Relaxed structures: Im-3m W(110) on Pnma PtSi(011)

11 cells of W(110) on 2 of PtSi(011), with [3-3-1] along [01-1]; the film is strained by +1.9% and −1.6% in the plane and +0.0% along its normal. The learned potential PET-MAD placed the film on the substrate, for up to three pairs of terminations. DFT then relaxed up to 6 Å on each side of the interface, with the rest of the substrate held and the rest of the film rigid, and the same atoms of each slab alone.

The interface (Pt32Si32W66), relaxed in r2SCAN+rVV10:
130
Lattice="0 6.9418 0 -11.2212 0 0 0 0 38.4" pbc="T T F"
Si -6.581 3.049 7.295
Si -0.97 3.049 7.295
Si -7.446 6.523 7.3
Si -1.835 6.523 7.3
Pt -8.42 1.65 8.108
Pt -2.809 1.65 8.108
Pt -5.614 5.12 8.112
Pt -0.003 5.12 8.112
Pt -5.656 1.035 8.346
Pt -0.045 1.035 8.346
Pt -8.376 4.506 8.342
Pt -2.765 4.506 8.342
Si -10.206 3.086 9.073
Si -4.596 3.086 9.073
Si -9.436 6.557 9.077
Si -3.825 6.557 9.077
Si -7.383 1.318 10.224
Si -1.773 1.318 10.224
Si -6.643 4.788 10.227
Si -1.032 4.788 10.227
Pt -8.416 3.368 11.095
Pt -2.805 3.368 11.095
Pt -5.612 6.839 11.097
Pt -0.002 6.839 11.097
Pt -11.199 2.785 11.359
Pt -5.589 2.785 11.359
Pt -8.439 6.256 11.357
Pt -2.828 6.256 11.357
Si -9.411 1.371 12.232
Si -3.8 1.371 12.232
Si -10.226 4.842 12.232
Si -4.616 4.842 12.232
Si -7.435 3.148 13.304
Si -1.812 3.146 13.294
Si -6.632 6.614 13.293
Si -1.014 6.606 13.286
Pt -0.043 1.724 14.089
Pt -2.805 5.22 14.107
Pt -5.686 1.727 14.157
Pt -8.383 5.212 14.187
Pt -2.886 1.126 14.446
Pt -11.186 4.622 14.393
Pt -5.623 4.63 14.434
Pt -8.458 1.145 14.459
Si -3.873 3.216 15.209
Si -9.396 3.213 15.322
Si -10.215 6.68 15.317
Si -4.636 6.671 15.354
Si -1.004 1.443 16.313
Si -1.823 4.999 16.335
Si -6.639 1.475 16.463
Si -7.429 5.028 16.504
Pt -11.209 3.583 17.032
Pt -2.734 2.899 17.233
Pt -5.62 3.593 17.217
Pt -2.796 0.076 17.346
Pt -8.464 0.153 17.327
Pt -0.08 6.411 17.478
Pt -8.402 2.926 17.551
Pt -5.57 6.409 17.573
Si -4.601 1.673 18.143
Si -10.505 1.622 18.233
Si -3.666 4.919 18.234
Si -9.457 4.967 18.152
W -4.101 0.384 20.141
W -1.072 1.043 20.075
W -6.197 2.321 20.113
W -3.075 2.962 20.115
W -0.055 3.551 20.066
W -5.234 4.828 20.147
W -2.036 5.479 20.105
W -7.187 6.697 20.075
W -9.099 1.674 20.192
W -8.181 4.204 20.209
W -10.248 6.122 20.171
W -5.647 0.089 22.318
W -2.572 0.734 22.312
W -10.752 1.374 22.319
W -4.623 2.608 22.307
W -1.562 3.259 22.285
W -9.731 3.89 22.322
W -3.601 5.137 22.311
W -0.547 5.784 22.316
W -7.664 1.986 22.359
W -6.663 4.515 22.358
W -8.698 6.417 22.352
W -4.112 0.411 24.549
W -1.059 1.048 24.547
W -3.09 2.938 24.547
W -2.072 5.46 24.549
W -9.218 1.679 24.56
W -6.146 2.304 24.56
W -0.04 3.572 24.551
W -8.197 4.198 24.565
W -5.127 4.831 24.556
W -10.237 6.097 24.556
W -7.174 6.723 24.564
W -5.643 0.099 26.79
W -2.582 0.73 26.79
W -10.743 1.361 26.79
W -7.683 1.992 26.79
W -4.622 2.623 26.79
W -1.562 3.254 26.79
W -9.723 3.885 26.79
W -6.663 4.516 26.79
W -3.602 5.147 26.79
W -0.542 5.778 26.79
W -8.703 6.409 26.79
W -4.109 0.412 29.016
W -1.049 1.044 29.016
W -9.209 1.675 29.016
W -6.149 2.306 29.016
W -3.089 2.937 29.016
W -0.028 3.568 29.016
W -8.189 4.199 29.016
W -5.129 4.83 29.016
W -2.069 5.461 29.016
W -10.229 6.092 29.016
W -7.169 6.723 29.016
W -5.633 0.096 31.165
W -2.573 0.727 31.165
W -10.734 1.358 31.165
W -7.673 1.989 31.165
W -4.613 2.62 31.165
W -1.553 3.251 31.165
W -9.714 3.882 31.165
W -6.653 4.513 31.165
W -3.593 5.144 31.165
W -0.533 5.775 31.165
W -8.694 6.406 31.165

The strained slab of Im-3m W(110) alone (W66), relaxed in r2SCAN+rVV10:
66
Lattice="0 6.9418 0 -11.2212 0 0 0 0 24" pbc="T T F"
W -4.129 0.405 6.476
W -1.069 1.036 6.476
W -9.23 1.667 6.476
W -6.17 2.298 6.476
W -3.109 2.929 6.476
W -0.049 3.56 6.476
W -8.21 4.191 6.476
W -5.149 4.822 6.476
W -2.089 5.453 6.476
W -10.25 6.085 6.476
W -7.19 6.716 6.476
W -5.66 0.089 8.637
W -2.6 0.72 8.637
W -10.761 1.351 8.637
W -7.701 1.982 8.637
W -4.64 2.613 8.637
W -1.58 3.244 8.637
W -9.741 3.875 8.637
W -6.68 4.506 8.637
W -3.62 5.137 8.637
W -0.56 5.769 8.637
W -8.721 6.4 8.637
W -4.131 0.405 10.883
W -1.071 1.036 10.883
W -9.231 1.667 10.883
W -6.171 2.298 10.883
W -3.111 2.929 10.883
W -0.05 3.56 10.883
W -8.211 4.191 10.883
W -5.151 4.822 10.883
W -2.091 5.453 10.883
W -10.251 6.085 10.883
W -7.191 6.716 10.883
W -5.662 0.09 13.12
W -2.601 0.721 13.12
W -10.762 1.352 13.12
W -7.702 1.983 13.12
W -4.641 2.614 13.12
W -1.581 3.245 13.12
W -9.742 3.876 13.12
W -6.682 4.507 13.12
W -3.621 5.138 13.12
W -0.561 5.769 13.12
W -8.722 6.401 13.12
W -4.128 0.404 15.345
W -1.068 1.035 15.345
W -9.228 1.666 15.345
W -6.168 2.297 15.345
W -3.108 2.928 15.345
W -0.047 3.559 15.345
W -8.208 4.19 15.345
W -5.148 4.821 15.345
W -2.088 5.452 15.345
W -10.248 6.084 15.345
W -7.188 6.715 15.345
W -5.652 0.087 17.495
W -2.592 0.718 17.495
W -10.753 1.349 17.495
W -7.692 1.98 17.495
W -4.632 2.611 17.495
W -1.572 3.242 17.495
W -9.733 3.873 17.495
W -6.672 4.505 17.495
W -3.612 5.136 17.495
W -0.552 5.767 17.495
W -8.713 6.398 17.495
